Relaxed structures from a DFT study of an O vacancy near the interface of amorphous Hf0.5Zr0.5O2 on amorphous SiO2

They can include metastable forms and reference structures, such as a clean host or a free molecule. Learned potentials proposed many of the starting structures, and made any amorphous part.

A periodic cell (Hf20O150Si35Zr20), relaxed in r2SCAN:
225
Lattice="11 0 0 0 11 0 0 0 24.4819" pbc="T T T"
Hf 8.002 7.477 0.079
O 7.262 3.822 0.167
Si 8.172 2.46 0.262
Zr 3.347 10.789 0.26
O 1.427 3.111 0.456
O 0.946 8.719 0.565
O 7.16 1.339 0.941
Hf 4.354 7.628 0.938
O 9.491 2.848 1.159
O 6.247 8.144 1.201
O 9.14 8.882 1.203
O 1.586 0.391 1.316
Zr 0.042 4.477 1.306
Hf 10.831 10.319 1.252
Zr 7.384 10.193 1.488
O 8.479 6.333 1.792
O 4.004 0.944 1.928
O 3.524 9.337 1.932
O 9.206 0.282 2.042
Zr 2.257 2.182 2.239
O 0.295 6.263 2.342
O 3.334 6.762 2.454
O 4.197 3.362 2.553
Hf 5.715 1.965 2.736
O 1.596 4.109 2.8
O 5.984 10.818 2.944
O 7.439 3.017 3.021
O 0.138 9.138 2.961
Zr 9.392 7.9 3.058
O 0.327 1.846 3.232
Hf 9.284 1.958 3.236
O 9.782 4.212 3.25
Hf 7.812 5.042 3.266
Hf 1.616 7.736 3.274
O 7.799 9.108 3.263
Zr 3.865 5.099 3.611
O 5.88 5.514 3.612
Zr 3.801 10.531 3.581
O 2.56 1.107 4.078
Zr 0.272 5.115 4.383
O 8.361 6.634 4.441
O 8.249 0.605 4.463
O 2.764 8.867 4.485
O 5.295 1.711 4.625
O 2.108 6.079 4.625
O 10.891 7.245 4.551
Zr 6.883 9.96 4.91
O 4.838 10.131 5.217
Hf 1.018 1.83 5.251
O 9.929 2.322 5.345
O 3.876 3.946 5.33
O 7.525 4.388 5.427
O 6.172 8.091 5.527
O 1.287 3.83 5.591
O 4.35 6.356 5.568
O 9.034 9.188 5.682
Zr 6.396 6.152 5.803
O 0.243 0.123 6.047
O 10.134 5.267 6.12
Zr 9.702 7.39 6.246
Hf 4.065 8.43 6.156
Zr 9.15 0.365 6.29
Hf 4.42 2.246 6.349
Zr 8.929 3.661 6.639
Hf 2.73 5.19 6.573
O 2.458 1.718 6.711
O 7.226 10.678 6.825
O 7.976 6.671 7.117
O 2.679 9.643 7.202
O 8.229 1.885 7.251
O 0.389 7.964 7.252
O 4.782 0.574 7.53
O 3.186 6.982 7.556
O 5.82 2.933 7.663
Zr 0.715 9.966 7.675
O 4.976 8.87 7.937
O 3.376 3.775 7.965
O 1.217 5.433 8.009
O 0.055 2.927 8.106
O 5.738 5.781 8.083
O 9.827 10.681 8.245
Zr 6.62 1.034 8.329
Zr 1.916 2.239 8.648
O 8.705 4.21 8.638
O 1.7 0.224 8.913
Hf 1.637 7.28 8.87
Hf 3.724 10.431 8.896
Hf 7.73 6.099 9.018
Hf 4.998 4.036 9.331
Zr 10.801 4.584 9.276
O 9.725 6.454 9.333
Hf 4.777 7.405 9.275
O 3.635 1.567 9.583
O 0.412 8.809 9.632
O 8.296 1.423 9.734
O 3.07 8.528 9.654
O 6.818 7.686 9.773
O 6.04 10.537 9.764
O 3.68 5.807 9.983
O 5.99 2.377 10.183
Zr 9.518 10.942 10.218
O 6.734 4.819 10.294
O 1.429 3.524 10.383
O 1.015 6.175 10.547
Hf 7.917 3.177 10.642
O 8.9 9.047 10.726
O 9.887 3.727 10.981
Zr 10.4 7.623 10.982
O 10.938 0.902 11.061
Zr 6.856 9.29 11.105
O 4.021 3.704 11.229
O 4.954 8.235 11.273
O 3.765 10.604 11.298
Hf 4.264 1.69 11.491
Hf 2.575 5.065 11.558
Hf 0.293 2.616 11.95
O 7.83 10.936 11.981
O 9.048 6.476 12.066
Si 4.11 9.301 12.178
O 2.405 1.863 12.437
O 7.98 2.506 12.484
O 0.419 7.879 12.66
O 5.663 1.353 12.826
Si 7.258 1.137 12.952
O 7.299 8.094 13.027
O 1.004 4.314 13.062
O 3.4 5.929 13.137
O 2.998 8.72 13.176
O 5.413 9.699 13.174
Si 8.453 6.989 13.447
O 0.304 1.853 13.807
Si 1.844 1.409 13.918
Si 6.19 8.62 14.134
O 1.967 10.844 14.146
Si 0.112 7.597 14.211
O 9.626 4.156 14.372
O 7.718 5.886 14.369
O 5.294 7.344 14.446
O 9.505 7.807 14.386
O 7.65 0.782 14.482
Si 0.223 4.549 14.51
Si 4.278 6.058 14.47
Si 2.356 9.354 14.531
O 5.053 4.641 14.697
O 0.44 6.123 14.752
O 2.771 2.157 14.994
O 1.038 8.605 15.065
Si 8.406 4.738 15.29
O 7.039 9.338 15.298
O 3.47 9.343 15.708
Si 7.68 10.8 15.739
O 7.206 3.778 15.844
O 0.684 3.831 15.879
O 3.472 6.322 15.869
Si 5.592 3.929 16.061
O 4.906 2.49 16.373
O 9.168 10.838 16.395
Si 3.366 2.012 16.489
O 9.153 5.372 16.575
O 6.707 0.282 16.928
O 3.101 0.525 17.036
O 0.263 1.4 16.96
Si 0.848 2.923 17.198
Si 3.388 9.959 17.21
O 5.105 4.863 17.313
Si 4.241 6.247 17.303
O 2.449 2.92 17.472
O 5.353 7.411 17.499
Si 9.987 0.595 17.583
O 4.752 9.892 18.01
Si 8.917 5.664 18.14
O 2.378 9.073 18.11
Si 6.22 10.451 18.213
O 7.639 6.579 18.311
O 9.133 1.733 18.401
O 0.094 3.472 18.526
O 3.164 6.505 18.482
O 7.098 9.115 18.518
Si 6.49 7.61 18.64
O 10.191 6.433 18.739
O 10.37 10.484 18.7
O 8.632 4.274 18.914
Si 9.661 3.066 19.184
Si 2.612 7.874 19.192
O 6.207 0.433 19.464
O 1.223 7.546 19.875
Si 10.698 7.14 20.091
O 5.949 7.272 20.13
Si 9.939 10.124 20.227
O 3.617 8.359 20.379
O 9.887 8.517 20.404
O 8.496 10.73 20.617
Si 7.112 0.538 20.776
O 9.755 2.869 20.802
O 7.312 2.109 21.007
Si 4.774 7.573 21.207
O 0.023 10.822 21.21
O 10.569 6.084 21.323
Si 8.474 2.881 21.805
O 4.108 6.223 21.805
O 6.281 10.955 22.016
O 7.922 4.357 22.154
O 5.431 8.503 22.377
O 1.104 1.809 22.611
Si 0.521 0.282 22.668
O 2.741 4.062 22.841
O 1.146 7.442 22.772
O 5.331 4.178 22.891
Si 10.8 6.48 22.888
Si 4.001 5.114 23.006
O 1.797 10.227 23.033
Si 6.127 9.788 23.089
O 8.695 2.12 23.231
Si 6.813 4.657 23.308
O 9.539 7.318 23.379
Si 2.159 2.689 23.505
O 6.813 6.21 23.641
Si 1.704 8.649 23.646
O 7.528 9.412 23.822
O 3.31 1.643 23.937
O 10.498 10.986 23.857
O 10.999 5.274 23.963
O 3.292 8.61 23.974
O 3.994 5.923 24.405
O 5.304 10.375 24.366

A periodic cell (Hf40O299Si70Zr40, charge +2), relaxed in HSE06:
449
Lattice="11 11 0 -11 11 0 0 0 24.4819" pbc="T T T"
Hf -3.066 18.431 0.006
Hf -2.95 7.392 0.145
O 7.109 14.711 0.133
Si -2.874 13.388 0.239
Si 8.093 13.405 0.225
O -3.842 14.706 0.163
Zr 3.317 10.693 0.322
Zr -7.749 10.772 0.331
O 1.232 14.077 0.42
O 0.845 8.604 0.525
O 0.894 19.714 0.537
O 1.168 3.288 0.592
Hf -6.657 7.617 0.906
O 7.126 12.246 0.879
Hf 4.334 7.563 1.005
O -3.835 12.245 0.971
O -1.565 13.82 1.133
O -1.894 19.831 1.136
O -1.647 2.833 1.185
Zr -0.375 4.689 1.18
O 6.226 8.132 1.184
O -4.743 8.037 1.271
Hf -0.164 10.193 1.264
Zr -0.01 15.465 1.301
Hf -0.214 21.287 1.252
O -2.293 5.793 1.399
Zr 7.386 10.15 1.405
O -9.481 11.327 1.44
O 1.565 11.256 1.386
O -1.94 8.711 1.47
Zr -3.64 10.097 1.565
O -2.507 17.236 1.691
O -7.605 9.293 1.935
O 4.017 11.847 1.95
O 3.557 9.309 1.97
O -7.051 11.892 1.965
O -1.766 11.178 2.072
O 9.161 11.239 2.082
Zr 2.278 13.153 2.079
Zr -8.739 13.224 2.173
O 0.506 6.003 2.41
O 0.211 17.293 2.389
O 3.337 17.749 2.428
O -6.707 14.311 2.477
O 4.165 14.31 2.475
O 3.372 6.713 2.572
Hf -5.271 12.902 2.68
Hf 5.685 12.916 2.697
O 1.618 15.142 2.711
O -5.137 10.784 2.913
O 6.061 10.781 2.897
Zr -1.535 18.721 2.899
O 0.096 20.068 2.916
Hf -3.181 4.941 3.029
O 0.227 9.045 3.045
O -3.541 13.95 2.979
O 7.414 13.919 3.037
O 0.352 12.906 3.133
Hf -1.713 1.921 3.249
O 1.936 3.948 3.212
O 7.855 9.002 3.188
Hf -1.688 12.919 3.177
O -1.196 15.204 3.223
Hf -3.198 15.946 3.185
Hf 1.654 18.752 3.237
O 0.299 1.879 3.292
O -1.249 4.159 3.319
O -5.136 5.435 3.449
Hf 1.648 7.606 3.42
O -3.364 9.213 3.413
Zr 3.832 16.042 3.534
Zr 3.797 4.932 3.629
Zr -1.627 8.245 3.574
Zr -7.337 10.526 3.571
Zr 3.797 10.517 3.614
O -5.097 16.439 3.6
O 2.563 12.116 3.986
O -2.8 6.596 4.125
O -8.436 12.147 4.08
Zr 0.327 4.978 4.415
O -2.75 11.582 4.432
Zr 0.248 16.181 4.364
O -2.658 17.614 4.353
O -8.303 8.863 4.501
O 2.801 8.836 4.564
O 8.24 11.54 4.567
O -5.549 12.653 4.632
O 5.222 12.684 4.58
O 2.094 17.101 4.573
O -0.188 18.304 4.585
O -0.114 7.049 4.659
Zr 6.995 9.86 4.685
O 2.144 6.035 4.76
Zr -4.355 10.191 4.894
O 4.973 10.081 5.136
Hf 1.074 12.907 5.117
Hf 1.072 1.864 5.279
O -6.363 10.247 5.254
O -1.036 13.294 5.272
O 3.835 14.933 5.269
O -1.101 2.288 5.426
O -3.559 4.39 5.407
Zr -4.528 6.309 5.443
O -4.916 8.256 5.419
O -7.052 14.927 5.403
O -3.39 15.341 5.352
O 6.257 8.081 5.478
O -1.677 8.921 5.513
O 1.258 14.889 5.547
O 4.427 17.34 5.499
Zr -4.516 17.129 5.611
O 4.469 6.337 5.676
O 0.307 11.123 5.723
O 1.284 3.821 5.762
O 8.713 9.353 5.986
O -10.715 11.146 6.125
O -0.88 16.329 6.101
O -0.955 5.167 6.167
Hf -6.959 8.425 6.168
Hf 4.231 8.412 6.164
Zr -1.789 11.338 6.203
Zr 9.278 11.333 6.326
Hf -6.5 13.17 6.314
Hf 4.457 13.289 6.335
Zr -1.35 18.369 6.278
Zr -1.096 7.224 6.537
Hf 2.717 16.204 6.528
Zr -2.25 3.608 6.594
Zr -2.005 14.623 6.593
Hf 2.81 5.222 6.657
O -8.469 12.719 6.735
O 2.5 12.707 6.672
O -3.671 10.617 6.759
O -3.08 6.723 6.957
O 2.981 9.876 7.147
O -3.095 17.551 7.123
Zr 0.993 10.047 7.241
O 8.001 12.659 7.164
O 0.623 8.051 7.278
O -8.354 9.636 7.285
O -2.62 12.814 7.263
O 0.254 19.034 7.259
O 5.11 11.615 7.422
O 3.094 18.016 7.414
O -6.133 11.544 7.547
O 3.245 7.049 7.608
O -5.071 13.823 7.623
O 5.789 14.121 7.704
Zr 0.748 20.997 7.826
O -6.033 8.839 7.919
O -1.028 10.344 7.853
O 3.436 3.813 8.045
O 1.231 5.517 8.008
O 5.17 8.811 7.951
O 0.103 13.988 8.01
O 3.356 14.809 7.953
O 1.215 16.479 7.987
O 0.103 2.907 8.186
O -5.34 5.917 8.243
O 9.809 10.764 8.31
Zr -4.252 11.903 8.337
O 5.647 5.669 8.424
O -2.191 15.194 8.525
O -2.346 4.236 8.569
Zr 6.541 12.405 8.597
Zr 1.874 13.252 8.609
Zr 1.993 2.305 8.663
O 1.197 11.332 8.769
Hf -3.332 6.158 8.889
Hf 4.049 10.402 8.868
Hf -7.207 10.481 8.931
Hf 1.718 18.287 8.88
O -1.286 6.592 9.009
Hf 1.711 7.323 9.023
O -9.229 11.302 8.987
Hf -3.285 16.959 9.081
Zr -0.214 4.611 9.181
Zr -0.185 15.61 9.243
Hf 4.782 7.366 9.312
Hf -5.842 14.786 9.309
Hf 4.936 15.264 9.341
O -1.299 17.442 9.328
Hf -6.125 7.546 9.417
O 3.116 8.734 9.541
O 3.603 12.412 9.488
O -7.266 12.686 9.599
O 0.479 19.795 9.618
O -7.867 8.588 9.69
O -5.002 10.465 9.665
O 6.094 10.602 9.719
O -2.517 11.983 9.729
O -4.064 7.755 9.773
O 0.424 8.827 9.784
Zr -0.793 10.7 9.835
O 8.289 12.644 9.786
O 6.84 7.607 9.854
O 3.631 16.955 9.993
O 3.291 6.21 10.124
O -4.866 13.15 10.152
O 5.93 13.532 10.217
O -4.258 4.934 10.312
Zr 9.416 11.082 10.282
O 1.421 14.53 10.328
O -4.062 15.512 10.282
O 1.414 3.556 10.405
O 0.789 6.111 10.522
O 0.993 17.182 10.52
Hf -2.932 13.812 10.639
O 8.911 9.127 10.691
Hf -3.078 3.367 10.775
O -1.933 9.269 10.777
O -1.103 14.689 10.922
Zr -0.629 18.635 10.926
O -1.13 3.851 10.961
Zr -0.693 7.571 10.963
Zr -3.958 9.46 11.049
O -0.15 0.957 11.126
Zr 6.888 9.258 11.095
O -0.035 11.948 11.095
O -6.944 14.827 11.119
O 4.954 8.317 11.248
O 3.934 14.767 11.158
O 3.829 10.664 11.316
O -5.912 8.442 11.36
O -7.165 10.73 11.366
Hf 4.203 12.737 11.459
Hf 2.506 5.104 11.572
Hf -6.797 12.785 11.583
Hf 2.529 16.143 11.606
O -2.18 6.571 11.923
O 7.774 10.997 11.918
Hf 0.306 13.642 11.946
Hf 0.26 2.701 11.966
O -2.015 17.528 11.978
Si 4.122 9.359 12.198
Si -6.85 9.421 12.272
O -3.674 10.929 12.284
O 2.407 12.913 12.447
O -8.642 12.99 12.462
O -2.999 13.414 12.527
O 7.945 13.545 12.54
O 0.361 7.691 12.613
O 0.377 18.818 12.596
O 5.619 12.411 12.771
Si 7.204 12.163 12.948
O 7.262 8.118 12.991
O -3.786 8.23 13.041
O -5.48 12.706 13.015
O 0.914 4.372 13.108
O -8.085 8.772 13.086
O 2.959 8.767 13.122
O 1.014 15.378 13.053
O 3.369 5.914 13.157
O 5.403 9.724 13.212
Si -3.936 12.25 13.163
O 3.423 16.972 13.156
Si -2.694 7.04 13.364
Si -2.581 17.992 13.384
O -5.816 9.813 13.495
O 0.269 1.913 13.815
O 0.31 12.937 13.821
Si 1.829 12.45 13.93
Si -9.199 12.467 13.939
Si 6.178 8.623 14.143
O -9.051 10.9 14.067
O 1.921 10.879 14.089
O -3.379 5.857 14.215
Si 0.037 7.556 14.181
Si -4.866 8.72 14.209
Si 0.07 18.61 14.158
O -1.571 7.76 14.289
O -3.297 16.889 14.307
O -1.534 18.808 14.314
O 5.272 7.354 14.431
O 7.602 11.734 14.449
O -1.363 15.206 14.373
O -1.427 4.204 14.454
Si 4.261 6.061 14.476
O -5.675 7.367 14.491
Si -8.713 9.398 14.456
Si 2.278 9.384 14.473
Si 0.231 15.591 14.52
Si 4.293 17.1 14.507
Si 0.17 4.575 14.585
O -3.535 11.962 14.695
O 5.005 15.649 14.726
O -5.945 15.662 14.697
O 0.439 17.169 14.748
O 0.389 6.144 14.853
O 0.934 8.651 14.945
O -8.255 13.163 15.023
O 2.763 13.164 15.007
O 0.938 19.691 14.962
Si -2.701 4.816 15.266
O 7.064 9.309 15.292
Si -2.597 15.784 15.275
O -3.965 9.416 15.354
O -7.674 9.346 15.688
O 3.361 9.354 15.671
Si 7.704 10.775 15.725
Si -3.368 10.871 15.849
O -3.79 14.831 15.842
O 7.153 14.808 15.833
O 0.643 3.832 15.934
O 3.46 6.324 15.87
O 0.699 14.896 15.893
O 3.509 17.367 15.915
Si -5.403 14.948 16.054
Si 5.541 14.911 16.077
O -6.073 13.501 16.345
O 9.203 10.84 16.351
O -1.837 10.904 16.391
O 4.888 13.452 16.369
O -2.093 5.616 16.526
Si -7.604 13.017 16.495
Si 3.339 13.007 16.507
O -1.869 16.448 16.552
O 6.758 11.25 16.927
O 0.246 12.47 16.941
O 0.304 1.373 16.96
O 3.026 11.525 17.037
O -4.251 11.279 17.13
O -7.814 11.535 17.062
Si 0.877 2.895 17.226
Si -7.641 9.951 17.186
Si 3.335 9.961 17.176
Si 0.844 13.975 17.21
Si 4.203 6.227 17.313
O 5.029 15.791 17.35
O -5.915 15.859 17.31
Si 4.286 17.24 17.341
O 2.477 2.919 17.476
O -5.475 7.262 17.525
O 5.29 7.402 17.549
O 2.442 13.937 17.483
Si 10.015 11.573 17.563
Si -1.023 11.668 17.571
O -6.228 9.734 17.87
O 4.738 9.912 17.898
Si -2.08 5.693 18.129
O 2.374 9.057 18.101
Si -2.102 16.716 18.122
O -8.647 9.141 18.158
Si 6.195 10.441 18.191
Si -4.834 10.356 18.296
O -3.397 17.598 18.296
O 9.162 12.704 18.38
O -1.885 12.801 18.375
O 3.104 6.467 18.471
O 0.092 14.509 18.546
O 3.238 17.601 18.512
O 0.156 3.399 18.583
O -0.721 6.399 18.619
O -3.921 9.062 18.629
O 7.02 9.099 18.583
O -3.26 6.566 18.704
Si 6.437 7.586 18.675
O 10.378 10.47 18.695
O -0.613 10.587 18.704
O -0.845 17.499 18.73
O -2.304 4.231 18.761
Si -4.485 7.55 18.769
O -2.366 15.328 18.897
Si -1.317 3.037 19.155
Si 2.591 7.852 19.172
Si -1.357 14.112 19.177
Si 2.613 18.932 19.219
O 6.173 11.448 19.422
O -4.993 11.247 19.613
O 1.204 7.568 19.873
O 1.228 18.521 19.857
Si -0.329 7.167 19.977
Si -0.3 18.159 20.087
O 5.92 7.187 20.16
O -5.157 7.254 20.206
O -1.156 8.535 20.247
Si -1.094 10.144 20.187
Si 9.94 10.148 20.227
O 3.611 8.312 20.356
O -1.072 19.548 20.443
O -7.436 8.43 20.451
O -2.545 10.734 20.569
O 8.482 10.74 20.577
Si 7.081 11.518 20.732
O -1.308 2.884 20.779
Si -3.955 11.47 20.811
O -1.323 13.881 20.795
O -3.764 13.051 20.973
O 7.258 13.08 21.025
O -0.55 6.159 21.235
Si 4.73 7.508 21.209
O -0.011 21.889 21.23
Si -6.31 7.597 21.272
O -0.032 10.753 21.257
O -0.432 17.079 21.303
Si -2.577 2.874 21.787
O 4.036 6.19 21.845
Si -2.614 13.834 21.777
O 6.241 10.879 21.936
O 3.974 17.262 21.852
O -4.653 10.928 22.149
O -3.136 4.339 22.162
O -3.201 15.287 22.157
O 5.372 8.441 22.383
O -5.596 8.478 22.457
O 1.152 12.726 22.592
O 1.027 1.858 22.727
O 1.095 7.446 22.704
Si 0.514 11.221 22.687
Si -10.534 11.323 22.7
O 1.071 18.498 22.737
Si -0.316 6.585 22.777
O 5.269 15.214 22.832
O 2.696 15.027 22.889
O -5.789 15.12 22.923
Si -0.238 17.493 22.865
O 2.613 4.096 22.951
Si 6.062 9.752 23.035
Si 3.933 16.116 23.011
Si 3.915 5.097 23.054
O 1.797 10.179 23.07
O -9.239 10.284 23.073
Si -4.895 9.751 23.183
O -2.369 13.068 23.204
O 8.682 13.122 23.215
Si -4.252 4.636 23.303
O -1.522 7.491 23.302
Si -4.294 15.567 23.322
O -1.548 18.283 23.305
Si 2.081 13.671 23.54
Si 1.667 8.59 23.644
Si 1.655 19.674 23.624
Si 1.955 2.804 23.681
O -4.192 6.172 23.704
O -4.266 17.113 23.686
O -0.196 5.359 23.839
O 7.458 9.384 23.79
O -0.48 10.959 23.909
O 10.445 10.989 23.877
O -7.769 8.614 23.976
O -3.517 9.374 23.972
O -0.016 16.342 24
O 3.232 8.542 24.061
O 5.223 10.376 24.276
O 3.17 12.707 24.256
O -7.946 12.809 24.346
O -5.801 10.324 24.413
O 3.962 16.906 24.422
O 3.952 5.894 24.458
